Relaxed surfaces of TiO2 (C2/m)

Miller indices refer to the conventional cell with roughly a = 14.8 Å, b = 3.8 Å, c = 11.2 Å, beta = 115.5°. A slab's termination, or an adsorbate's site, needn't be the most stable one. Unless it was free, the lattice is the bulk crystal's, which may come from another functional.

A (11-1) slab with H2O added as an adsorbate (2 H, 49 O and 24 Ti atoms), relaxed in r2SCAN+U with the first 24 atoms held:
75
Lattice="7.6165 0 0 -2.0261 10.4377 0 0 0 24.4493" pbc="T T F"
O -0.411 3.714 6.096
O 2.42 1.174 6.287
O 3.076 8.999 6.335
O 5.946 6.364 6.565
O 2.289 4.004 6.728
O 5.133 1.518 6.904
Ti 0.749 4.865 6.896
O -1.742 9.389 6.947
O 0.935 6.801 7.004
Ti 3.383 2.511 7.113
Ti 4.116 10.271 7.163
Ti -0.768 7.774 7.308
Ti 6.427 2.849 7.529
O -0.094 1.287 7.586
O 4.794 3.926 7.569
Ti 1.592 0.351 7.684
Ti 2.284 8.135 7.747
O 0.626 9.174 7.746
O 3.446 6.639 7.925
Ti 4.959 5.762 8.046
O -0.073 4.361 8.461
O 2.696 1.854 8.627
O 3.491 9.594 8.678
O 6.193 7.186 8.868
O 6.144 2.596 9.564
O 1.3 0.155 9.741
O 2.017 7.968 9.817
O 5.117 5.273 10.03
Ti -0.314 3.975 10.385
O 4.073 0.516 10.618
Ti 2.372 1.616 10.599
O 1.124 3.029 10.667
Ti 3.149 9.351 10.665
O 4.841 8.403 10.795
O 0.023 5.794 10.865
Ti 5.979 6.886 10.851
O 6.508 0.333 11.14
Ti 5.373 1.847 11.085
O 3.721 2.946 11.087
O -0.336 8.225 11.324
Ti -1.437 9.818 11.276
O 2.625 5.708 11.363
Ti 1.373 7.123 11.352
Ti 4.071 4.753 11.622
O 6.216 3.477 11.936
O 1.714 0.767 12.128
O 2.431 8.594 12.201
O 5.236 6.154 12.387
O 5.146 1.547 13.067
O 1.042 6.889 13.33
O -1.799 9.599 13.253
O 3.946 4.33 13.562
Ti 6.319 3.019 13.91
O 0.186 2.104 14.033
Ti 1.42 0.652 14.172
O 1.061 9.987 14.192
O 3.852 7.492 14.317
Ti 2.152 8.395 14.261
O 6.597 4.821 14.427
Ti 4.956 5.938 14.416
Ti 4.443 0.943 14.583
O 2.755 1.945 14.809
Ti 0.381 6.231 14.845
Ti 5.215 8.932 14.775
O -1.36 7.263 15.035
O 3.434 9.805 15.002
Ti 3.052 3.879 15.18
O 1.517 4.738 15.235
O 5.284 2.398 15.406
O -1.379 10.218 15.599
O 1.357 7.554 15.676
O 4.179 5.201 15.873
H 4.298 2.745 16.949
O 3.419 3.104 17.201
H 3.627 3.893 17.718

A (11-1) slab with H2O added as an adsorbate (2 H, 49 O and 24 Ti atoms), relaxed in r2SCAN+U with the first 24 atoms held:
75
Lattice="7.6165 0 0 -2.0261 10.4377 0 0 0 24.4493" pbc="T T F"
O -0.411 3.714 6.096
O 2.42 1.174 6.287
O 3.076 8.999 6.335
O 5.946 6.364 6.565
O 2.289 4.004 6.728
O 5.133 1.518 6.904
Ti 0.749 4.865 6.896
O -1.742 9.389 6.947
O 0.935 6.801 7.004
Ti 3.383 2.511 7.113
Ti 4.116 10.271 7.163
Ti -0.768 7.774 7.308
Ti 6.427 2.849 7.529
O -0.094 1.287 7.586
O 4.794 3.926 7.569
Ti 1.592 0.351 7.684
Ti 2.284 8.135 7.747
O 0.626 9.174 7.746
O 3.446 6.639 7.925
Ti 4.959 5.762 8.046
O -0.073 4.361 8.461
O 2.696 1.854 8.627
O 3.491 9.594 8.678
O 6.193 7.186 8.868
O 6.145 2.592 9.555
O 1.305 0.149 9.754
O 2.009 7.968 9.844
O 5.128 5.272 10.012
Ti -0.311 3.975 10.376
O 4.068 0.504 10.619
Ti 2.368 1.607 10.603
O 1.121 3.025 10.664
Ti 3.133 9.326 10.666
Ti 5.999 6.907 10.843
O 4.846 8.412 10.794
O 0.019 5.792 10.887
O 6.515 0.336 11.134
Ti 5.37 1.829 11.073
O 3.719 2.944 11.068
O 2.617 5.7 11.325
Ti -1.448 9.834 11.297
Ti 1.369 7.116 11.423
O -0.336 8.224 11.361
Ti 4.069 4.757 11.554
O 6.206 3.466 11.91
O 1.713 0.783 12.144
O 2.443 8.589 12.221
O 5.213 6.171 12.362
O 5.141 1.522 13.06
O -1.808 9.621 13.273
O 1.091 6.86 13.398
O 3.956 4.342 13.496
Ti 6.323 3.038 13.857
O 0.169 2.092 14.068
Ti 1.42 0.662 14.206
O 1.075 10.004 14.194
O 6.669 4.839 14.294
Ti 2.129 8.374 14.287
Ti 5.039 6.004 14.354
O 3.854 7.492 14.354
Ti 4.454 0.941 14.602
Ti 5.214 8.944 14.796
O 2.753 1.935 14.917
Ti 0.483 6.12 14.992
O -1.35 7.285 14.998
O 3.445 9.833 15.038
Ti 3.278 3.841 15.098
O 5.179 2.547 15.323
O 1.688 4.711 15.266
O -1.361 10.216 15.625
O 1.381 7.563 15.724
O 4.38 5.118 15.862
H 6.214 5.316 16.808
O -0.448 5.482 16.935
H -0.07 4.629 17.177

A (11-1) slab with NH3 added as an adsorbate (3 H, 1 N, 48 O and 24 Ti atoms), relaxed in r2SCAN+U with the first 24 atoms held:
76
Lattice="7.6165 0 0 -2.0261 10.4377 0 0 0 24.4493" pbc="T T F"
O -0.411 3.714 6.096
O 2.42 1.174 6.287
O 3.076 8.999 6.335
O 5.946 6.364 6.565
O 2.289 4.004 6.728
O 5.133 1.518 6.904
Ti 0.749 4.865 6.896
O -1.742 9.389 6.947
O 0.935 6.801 7.004
Ti 3.383 2.511 7.113
Ti 4.116 10.271 7.163
Ti -0.768 7.774 7.308
Ti 6.427 2.849 7.529
O -0.094 1.287 7.586
O 4.794 3.926 7.569
Ti 1.592 0.351 7.684
Ti 2.284 8.135 7.747
O 0.626 9.174 7.746
O 3.446 6.639 7.925
Ti 4.959 5.762 8.046
O -0.073 4.361 8.461
O 2.696 1.854 8.627
O 3.491 9.594 8.678
O 6.193 7.186 8.868
O 6.141 2.596 9.561
O 1.299 0.156 9.74
O 2.018 7.966 9.818
O 5.12 5.273 10.033
Ti -0.319 3.976 10.383
O 4.068 0.514 10.617
Ti 2.369 1.619 10.597
O 1.118 3.026 10.667
Ti 3.148 9.35 10.665
O 4.841 8.404 10.792
O 0.025 5.794 10.867
Ti 5.979 6.885 10.854
O 6.506 0.332 11.137
Ti 5.368 1.845 11.081
O 3.717 2.945 11.087
O -0.336 8.227 11.323
Ti -1.439 9.815 11.271
O 2.628 5.707 11.376
Ti 1.377 7.119 11.352
Ti 4.078 4.751 11.63
O 6.209 3.479 11.931
O 1.707 0.767 12.13
O 2.437 8.591 12.203
O 5.238 6.161 12.393
O 5.138 1.542 13.059
O 1.034 6.9 13.33
O -1.807 9.593 13.253
O 3.97 4.321 13.562
Ti 6.3 3.021 13.908
O 0.168 2.096 14.045
Ti 1.407 0.651 14.161
O 1.055 9.983 14.193
O 3.846 7.486 14.337
Ti 2.144 8.398 14.263
O 6.596 4.823 14.431
Ti 4.95 5.928 14.426
Ti 4.439 0.949 14.582
O 2.736 1.932 14.823
Ti 0.374 6.232 14.839
Ti 5.209 8.927 14.775
O -1.366 7.26 15.044
O 3.429 9.809 15.007
Ti 3.052 3.873 15.191
O 1.518 4.745 15.22
O 5.26 2.413 15.387
O -1.384 10.214 15.603
O 1.348 7.555 15.68
O 4.185 5.171 15.888
N 3.037 3.179 17.301
H 2.383 2.431 17.504
H 3.984 2.846 17.457
H 2.871 3.96 17.925

A (11-1) slab with NH3 added as an adsorbate (3 H, 1 N, 48 O and 24 Ti atoms), relaxed in r2SCAN+U with the first 24 atoms held:
76
Lattice="7.6165 0 0 -2.0261 10.4377 0 0 0 24.4493" pbc="T T F"
O -0.411 3.714 6.096
O 2.42 1.174 6.287
O 3.076 8.999 6.335
O 5.946 6.364 6.565
O 2.289 4.004 6.728
O 5.133 1.518 6.904
Ti 0.749 4.865 6.896
O -1.742 9.389 6.947
O 0.935 6.801 7.004
Ti 3.383 2.511 7.113
Ti 4.116 10.271 7.163
Ti -0.768 7.774 7.308
Ti 6.427 2.849 7.529
O -0.094 1.287 7.586
O 4.794 3.926 7.569
Ti 1.592 0.351 7.684
Ti 2.284 8.135 7.747
O 0.626 9.174 7.746
O 3.446 6.639 7.925
Ti 4.959 5.762 8.046
O -0.073 4.361 8.461
O 2.696 1.854 8.627
O 3.491 9.594 8.678
O 6.193 7.186 8.868
O 6.144 2.593 9.556
O 1.304 0.15 9.752
O 2.01 7.964 9.841
O 5.129 5.271 10.014
Ti -0.308 3.973 10.376
O 4.064 0.504 10.618
Ti 2.369 1.604 10.603
O 1.124 3.027 10.662
Ti 3.128 9.321 10.665
Ti 6 6.907 10.847
O 4.843 8.406 10.796
O 0.022 5.79 10.884
O 6.513 0.334 11.127
Ti 5.369 1.825 11.072
O 3.721 2.943 11.066
O 2.625 5.7 11.344
Ti -1.452 9.832 11.292
Ti 1.368 7.112 11.426
O -0.338 8.226 11.355
Ti 4.078 4.755 11.553
O 6.212 3.459 11.918
O 1.704 0.784 12.145
O 2.439 8.591 12.216
O 5.227 6.162 12.373
O 5.129 1.508 13.059
O -1.825 9.621 13.265
O 1.073 6.867 13.385
O 3.997 4.309 13.49
Ti 6.298 3.029 13.862
O 0.134 2.076 14.077
Ti 1.398 0.649 14.204
O 1.051 9.983 14.192
O 6.661 4.825 14.349
O 3.832 7.48 14.337
Ti 2.098 8.348 14.289
Ti 5.025 6.008 14.371
Ti 4.429 0.913 14.591
Ti 5.189 8.936 14.783
O 2.729 1.907 14.913
Ti 0.494 6.047 14.98
O -1.383 7.296 15.009
Ti 3.302 3.806 15.078
O 3.422 9.821 15.051
O 1.69 4.667 15.205
O 5.134 2.536 15.323
O -1.382 10.201 15.625
O 1.384 7.526 15.725
O 4.329 5.116 15.86
H 6.299 5.376 16.983
N -0.335 5.645 17.036
H 0.171 4.904 17.505
H -0.259 6.489 17.593

A (11-1) slab (48 O and 24 Ti atoms), relaxed in r2SCAN+U with the first 24 atoms held:
72
Lattice="7.6165 0 0 -2.0261 10.4377 0 0 0 24.4493" pbc="T T F"
O -0.411 3.714 6.096
O 2.42 1.174 6.287
O 3.076 8.999 6.335
O 5.946 6.364 6.565
O 2.289 4.004 6.728
O 5.133 1.518 6.904
Ti 0.749 4.865 6.896
O -1.742 9.389 6.947
O 0.935 6.801 7.004
Ti 3.383 2.511 7.113
Ti 4.116 10.271 7.163
Ti -0.768 7.774 7.308
Ti 6.427 2.849 7.529
O -0.094 1.287 7.586
O 4.794 3.926 7.569
Ti 1.592 0.351 7.684
Ti 2.284 8.135 7.747
O 0.626 9.174 7.746
O 3.446 6.639 7.925
Ti 4.959 5.762 8.046
O -0.073 4.361 8.461
O 2.696 1.854 8.627
O 3.491 9.594 8.678
O 6.193 7.186 8.868
O 6.15 2.59 9.566
O 1.3 0.151 9.746
O 2.003 7.985 9.816
O 5.116 5.272 10.017
Ti -0.304 3.965 10.386
O 4.077 0.511 10.624
Ti 2.377 1.6 10.601
O 1.135 3.02 10.672
Ti 3.147 9.347 10.665
O 4.837 8.401 10.797
O 0.007 5.79 10.874
Ti 5.972 6.883 10.856
Ti 5.379 1.848 11.092
O 3.728 2.942 11.074
O 6.513 0.329 11.15
O 2.6 5.71 11.278
Ti 1.356 7.131 11.347
O -0.343 8.22 11.326
Ti -1.44 9.822 11.283
Ti 4.039 4.766 11.562
O 6.237 3.456 11.933
O 1.728 0.747 12.134
O 2.435 8.579 12.204
O 5.202 6.141 12.383
O 5.153 1.543 13.08
O 1.039 6.876 13.322
O -1.785 9.573 13.271
O 3.817 4.365 13.489
Ti 6.382 2.971 13.903
O 0.275 2.086 14.028
Ti 1.445 0.597 14.201
O 1.08 9.993 14.201
Ti 2.142 8.38 14.263
O 6.559 4.805 14.381
Ti 4.928 5.884 14.419
O 3.829 7.445 14.362
Ti 4.495 0.955 14.639
Ti 0.355 6.217 14.836
Ti 5.208 8.897 14.787
O 2.793 1.928 14.943
O -1.396 7.213 15.044
O 3.449 9.781 15.002
Ti 2.994 3.863 15.054
O 1.453 4.723 15.214
O 5.386 2.376 15.382
O -1.369 10.169 15.615
O 1.317 7.555 15.662
O 4.149 5.022 15.853
